Relaxed structures from a DFT study of Mo(CO)6 adsorbed on Si(111), with one CH3 on each top Si atom

They can include metastable forms and reference structures, such as a clean host or a free molecule. Learned potentials proposed many of the starting structures, and made any amorphous part.

A slab (C15H36MoO6Si54), relaxed in r2SCAN+rVV10 with the first 27 atoms held:
112
Lattice="11.531 0 0 -5.7655 9.9862 0 0 0 32" pbc="T T F"
H 1.919 1.111 5
H 5.762 1.111 5
H 9.606 1.111 5
H -0.003 4.44 5
H 3.841 4.44 5
H 7.684 4.44 5
H -1.925 7.769 5
H 1.919 7.769 5
H 5.762 7.769 5
Si 1.922 1.11 6.495
Si 5.766 1.11 6.495
Si 9.609 1.11 6.495
Si 0 4.438 6.495
Si 3.844 4.438 6.495
Si 7.687 4.438 6.495
Si -1.922 7.767 6.495
Si 1.922 7.767 6.495
Si 5.766 7.767 6.495
Si 0 0 7.28
Si 3.844 0 7.28
Si 7.687 0 7.28
Si -1.922 3.329 7.28
Si 1.922 3.329 7.28
Si 5.766 3.329 7.28
Si -3.844 6.657 7.28
Si 0 6.657 7.28
Si 3.844 6.657 7.28
Si -0.001 0 9.628
Si 3.844 0 9.629
Si 7.686 0 9.629
Si 1.921 3.329 9.629
Si 5.765 3.329 9.629
Si 9.607 3.33 9.629
Si -0.001 6.658 9.63
Si 3.842 6.657 9.629
Si 7.686 6.657 9.629
Si -0.002 2.22 10.411
Si 3.844 2.219 10.415
Si 7.686 2.219 10.415
Si -1.923 5.548 10.417
Si 1.921 5.547 10.417
Si 5.765 5.547 10.415
Si -3.843 8.876 10.411
Si 0 8.877 10.417
Si 3.842 8.876 10.412
Si -0.002 2.219 12.759
Si 3.842 2.216 12.765
Si 7.687 2.219 12.765
Si -1.924 5.548 12.769
Si 1.92 5.546 12.768
Si 5.762 5.547 12.766
Si -3.845 8.874 12.76
Si 0 8.875 12.768
Si 3.842 8.875 12.76
Si 1.918 1.107 13.548
Si 5.766 1.109 13.558
Si 9.61 1.107 13.55
Si -0.002 4.435 13.558
Si 3.842 4.434 13.557
Si 7.685 4.438 13.558
Si -1.924 7.768 13.558
Si 1.923 7.766 13.558
Si 5.765 7.768 13.55
C 1.913 1.116 15.45
C 5.763 1.117 15.466
C 9.608 1.1 15.454
C -0.002 4.435 15.465
C 3.85 4.436 15.465
C 7.682 4.434 15.466
C -1.924 7.771 15.465
C 1.926 7.768 15.465
C 5.775 7.771 15.454
H 10.219 0.285 15.844
H 0.901 0.995 15.841
H 8.597 0.976 15.842
H 2.309 2.056 15.835
H 6.161 2.059 15.849
H 6.39 6.958 15.841
H 6.176 8.709 15.842
H 2.527 0.309 15.853
H 6.377 0.306 15.863
H 4.75 0.996 15.852
H 10.003 2.036 15.854
H 0.606 3.616 15.855
H 4.466 3.621 15.851
H 8.293 3.616 15.854
H -1.014 4.317 15.855
H 2.841 4.311 15.863
H 6.668 4.311 15.852
H 0.403 5.371 15.854
H 4.251 5.375 15.85
H 8.081 5.37 15.861
H -1.315 6.954 15.856
H 2.536 6.952 15.855
H 0.914 7.65 15.856
H 4.768 7.645 15.856
H -2.936 7.654 15.856
H -1.52 8.707 15.854
H 2.331 8.704 15.854
O 3.575 1.757 18.25
O 8.145 2.228 18.287
O 5.464 5.954 18.272
C 4.348 2.32 18.874
C 7.265 2.619 18.901
C 5.552 4.997 18.889
Mo 5.709 3.31 20.05
C 5.861 1.64 21.236
C 4.166 3.993 21.221
C 7.053 4.289 21.256
O 5.944 0.712 21.896
O 3.308 4.372 21.872
O 7.797 4.835 21.927

A slab (C15H36MoO6Si54), relaxed in r2SCAN+rVV10 with the first 27 atoms held:
112
Lattice="11.531 0 0 -5.7655 9.9862 0 0 0 32" pbc="T T F"
H 1.919 1.111 5
H 5.762 1.111 5
H 9.606 1.111 5
H -0.003 4.44 5
H 3.841 4.44 5
H 7.684 4.44 5
H -1.925 7.769 5
H 1.919 7.769 5
H 5.762 7.769 5
Si 1.922 1.11 6.495
Si 5.766 1.11 6.495
Si 9.609 1.11 6.495
Si 0 4.438 6.495
Si 3.844 4.438 6.495
Si 7.687 4.438 6.495
Si -1.922 7.767 6.495
Si 1.922 7.767 6.495
Si 5.766 7.767 6.495
Si 0 0 7.28
Si 3.844 0 7.28
Si 7.687 0 7.28
Si -1.922 3.329 7.28
Si 1.922 3.329 7.28
Si 5.766 3.329 7.28
Si -3.844 6.657 7.28
Si 0 6.657 7.28
Si 3.844 6.657 7.28
Si 0.002 0.001 9.628
Si 3.845 0.001 9.629
Si 7.687 0 9.628
Si -1.921 3.33 9.628
Si 1.923 3.33 9.629
Si 5.766 3.33 9.629
Si -3.843 6.658 9.629
Si 0.001 6.658 9.629
Si 3.845 6.658 9.629
Si 0.001 2.22 10.412
Si 3.845 2.22 10.415
Si 7.689 2.219 10.412
Si -1.92 5.549 10.414
Si 1.924 5.548 10.415
Si 5.766 5.548 10.415
Si -3.841 8.877 10.414
Si 0.001 8.877 10.414
Si 3.846 8.878 10.411
Si 0.002 2.219 12.762
Si 3.845 2.219 12.766
Si 7.69 2.218 12.76
Si -1.919 5.549 12.764
Si 1.924 5.548 12.766
Si 5.768 5.548 12.766
Si -3.84 8.876 12.764
Si 0 8.877 12.763
Si 3.845 8.878 12.759
Si 1.925 7.769 13.55
Si 1.923 1.108 13.553
Si 5.769 1.109 13.553
Si 9.612 1.109 13.552
Si 0.003 4.437 13.554
Si 3.847 4.438 13.558
Si 7.692 4.436 13.55
Si -1.919 7.766 13.559
Si 5.767 7.769 13.55
C 1.921 1.116 15.458
C 5.77 1.107 15.459
C 9.615 1.11 15.459
C 0.007 4.441 15.459
C 3.852 4.44 15.469
C 7.694 4.425 15.455
C -1.914 7.766 15.464
C 1.942 7.774 15.454
C 5.776 7.771 15.455
H 6.378 0.289 15.849
H 10.216 0.286 15.848
H 0.909 0.996 15.849
H 4.758 0.987 15.849
H 10.03 2.042 15.847
H 2.32 2.057 15.842
H 8.313 3.612 15.839
H 6.683 4.29 15.842
H 0.41 5.379 15.845
H 2.565 6.964 15.836
H 6.394 6.959 15.84
H 2.339 8.715 15.839
H 6.176 8.71 15.844
H 2.535 0.308 15.858
H 8.602 1.003 15.851
H 6.172 2.043 15.852
H 0.619 3.626 15.851
H 4.463 3.622 15.855
H -1.004 4.322 15.854
H 2.839 4.321 15.861
H 4.257 5.378 15.854
H 8.082 5.362 15.857
H -1.292 6.957 15.852
H -2.923 7.633 15.859
H 0.938 7.64 15.861
H 4.768 7.644 15.854
H -1.522 8.707 15.854
O 6.252 5.749 18.214
O 3.803 1.87 18.286
O 1.634 5.885 18.252
C 5.406 5.311 18.844
C 3.845 2.831 18.9
C 2.464 5.405 18.872
Mo 3.921 4.543 20.036
C 5.354 3.676 21.226
C 4.002 6.248 21.177
C 2.456 3.79 21.265
O 4.051 7.199 21.807
O 6.15 3.194 21.886
O 1.641 3.376 21.948

A slab (C15H36MoO6Si54), relaxed in r2SCAN+rVV10 with the first 27 atoms held:
112
Lattice="11.531 0 0 -5.7655 9.9862 0 0 0 32" pbc="T T F"
H 1.919 1.111 5
H 5.762 1.111 5
H 9.606 1.111 5
H -0.003 4.44 5
H 3.841 4.44 5
H 7.684 4.44 5
H -1.925 7.769 5
H 1.919 7.769 5
H 5.762 7.769 5
Si 1.922 1.11 6.495
Si 5.766 1.11 6.495
Si 9.609 1.11 6.495
Si 0 4.438 6.495
Si 3.844 4.438 6.495
Si 7.687 4.438 6.495
Si -1.922 7.767 6.495
Si 1.922 7.767 6.495
Si 5.766 7.767 6.495
Si 0 0 7.28
Si 3.844 0 7.28
Si 7.687 0 7.28
Si -1.922 3.329 7.28
Si 1.922 3.329 7.28
Si 5.766 3.329 7.28
Si -3.844 6.657 7.28
Si 0 6.657 7.28
Si 3.844 6.657 7.28
Si -0.001 0.001 9.629
Si 3.843 0.001 9.63
Si 7.687 0.001 9.63
Si -1.922 3.329 9.63
Si 1.921 3.329 9.63
Si 5.766 3.329 9.63
Si -3.845 6.658 9.63
Si 0 6.658 9.63
Si 3.843 6.659 9.63
Si 0 2.219 10.416
Si 3.844 2.221 10.416
Si 7.688 2.22 10.416
Si -1.922 5.549 10.415
Si 1.923 5.548 10.416
Si 5.764 5.548 10.416
Si -3.844 8.877 10.415
Si 0 8.877 10.415
Si 3.843 8.877 10.416
Si -0.002 2.219 12.767
Si 3.843 2.219 12.767
Si 7.687 2.218 12.767
Si -1.922 5.548 12.765
Si 1.921 5.548 12.768
Si 5.765 5.548 12.767
Si -3.844 8.876 12.764
Si -0.001 8.877 12.765
Si 3.843 8.877 12.767
Si 1.921 1.108 13.556
Si 5.765 1.109 13.557
Si 9.609 1.109 13.562
Si 0 4.439 13.558
Si 3.844 4.438 13.562
Si 7.689 4.439 13.556
Si -1.922 7.767 13.557
Si 1.921 7.768 13.557
Si 5.766 7.767 13.557
C 1.931 1.114 15.462
C 5.768 1.115 15.464
C 9.61 1.112 15.469
C 0.002 4.437 15.464
C 3.844 4.441 15.474
C 7.683 4.447 15.462
C -1.921 7.77 15.464
C 1.921 7.763 15.462
C 5.765 7.77 15.463
H 2.341 2.05 15.843
H 6.182 2.048 15.848
H 6.668 4.338 15.846
H 8.091 5.383 15.849
H 2.53 6.943 15.847
H 2.538 0.296 15.853
H 6.369 0.295 15.859
H 10.217 0.294 15.861
H 0.922 1.005 15.864
H 4.755 1.009 15.857
H 8.598 0.996 15.861
H 10.015 2.048 15.858
H 0.602 3.613 15.852
H 4.444 3.616 15.863
H 8.28 3.627 15.865
H -1.01 4.328 15.857
H 2.829 4.336 15.862
H 0.416 5.369 15.855
H 4.26 5.374 15.859
H -1.319 6.948 15.856
H 6.365 6.949 15.857
H 0.909 7.642 15.853
H -2.934 7.662 15.856
H 4.751 7.663 15.851
H -1.508 8.704 15.852
H 2.327 8.694 15.861
H 6.174 8.704 15.853
O 1.606 3.056 18.311
O 6.2 3.168 18.31
O 3.794 7.082 18.309
C 2.425 3.553 18.932
C 5.358 3.626 18.93
C 3.823 6.125 18.931
Mo 3.871 4.433 20.096
C 3.916 2.757 21.282
C 2.404 5.233 21.291
C 5.301 5.306 21.285
O 3.941 1.826 21.942
O 6.093 5.79 21.948
O 1.592 5.677 21.958

A slab (C15H36MoO6Si54), relaxed in r2SCAN+rVV10 with the first 27 atoms held:
112
Lattice="11.531 0 0 -5.7655 9.9862 0 0 0 32" pbc="T T F"
H 1.919 1.111 5
H 5.762 1.111 5
H 9.606 1.111 5
H -0.003 4.44 5
H 3.841 4.44 5
H 7.684 4.44 5
H -1.925 7.769 5
H 1.919 7.769 5
H 5.762 7.769 5
Si 1.922 1.11 6.495
Si 5.766 1.11 6.495
Si 9.609 1.11 6.495
Si 0 4.438 6.495
Si 3.844 4.438 6.495
Si 7.687 4.438 6.495
Si -1.922 7.767 6.495
Si 1.922 7.767 6.495
Si 5.766 7.767 6.495
Si 0 0 7.28
Si 3.844 0 7.28
Si 7.687 0 7.28
Si -1.922 3.329 7.28
Si 1.922 3.329 7.28
Si 5.766 3.329 7.28
Si -3.844 6.657 7.28
Si 0 6.657 7.28
Si 3.844 6.657 7.28
Si 0 0.001 9.629
Si 3.844 0.001 9.629
Si 7.686 0.001 9.629
Si -1.923 3.33 9.629
Si 1.922 3.33 9.629
Si 5.764 3.329 9.629
Si -3.844 6.658 9.629
Si -0.001 6.659 9.629
Si 3.843 6.659 9.629
Si 0 2.22 10.413
Si 3.843 2.219 10.415
Si 7.687 2.219 10.414
Si -1.921 5.548 10.415
Si 1.922 5.549 10.414
Si 5.765 5.548 10.412
Si -3.843 8.877 10.414
Si 0 8.877 10.416
Si 3.843 8.878 10.415
Si -0.001 2.219 12.762
Si 3.841 2.219 12.765
Si 7.684 2.22 12.763
Si -1.921 5.547 12.766
Si 1.924 5.55 12.763
Si 5.765 5.548 12.76
Si -3.844 8.874 12.763
Si -0.001 8.877 12.767
Si 3.843 8.878 12.766
Si 1.919 1.106 13.553
Si 5.764 1.11 13.557
Si 9.607 1.113 13.554
Si 0.004 4.438 13.553
Si 3.845 4.439 13.553
Si 7.686 4.439 13.553
Si -1.922 7.766 13.557
Si 1.923 7.768 13.557
Si 5.765 7.765 13.553
C 1.916 1.115 15.461
C 5.765 1.114 15.464
C 9.617 1.116 15.461
C 0.002 4.433 15.461
C 3.842 4.447 15.457
C 7.684 4.434 15.457
C -1.922 7.767 15.464
C 1.926 7.769 15.464
C 5.775 7.768 15.457
H 10.22 0.291 15.844
H 0.901 1.01 15.85
H 10.033 2.049 15.848
H 2.33 2.051 15.841
H 0.602 3.607 15.849
H 8.283 3.609 15.845
H -1.014 4.324 15.844
H 2.828 4.343 15.845
H 6.671 4.326 15.848
H 4.255 5.38 15.845
H 6.376 6.945 15.847
H 6.191 8.7 15.842
H 2.517 0.295 15.86
H 6.373 0.296 15.855
H 4.753 0.999 15.855
H 8.606 1.007 15.86
H 6.17 2.05 15.851
H 4.436 3.625 15.858
H 0.413 5.364 15.857
H 8.1 5.361 15.856
H -1.315 6.948 15.855
H 2.535 6.951 15.854
H -2.935 7.65 15.854
H 0.914 7.653 15.856
H 4.765 7.666 15.858
H -1.516 8.702 15.853
H 2.333 8.705 15.853
O 2.535 3.069 18.319
O -1.983 4.001 18.323
O 5.246 9.603 18.32
C 11.199 0.564 18.929
C 1.62 2.763 18.929
C -1.26 3.359 18.93
Mo 0.008 2.228 20.085
C 1.255 1.111 21.275
C 9.946 1.707 21.272
C 0.354 3.864 21.278
O 1.948 0.492 21.937
O 9.06 1.42 21.932
O 0.548 4.77 21.944
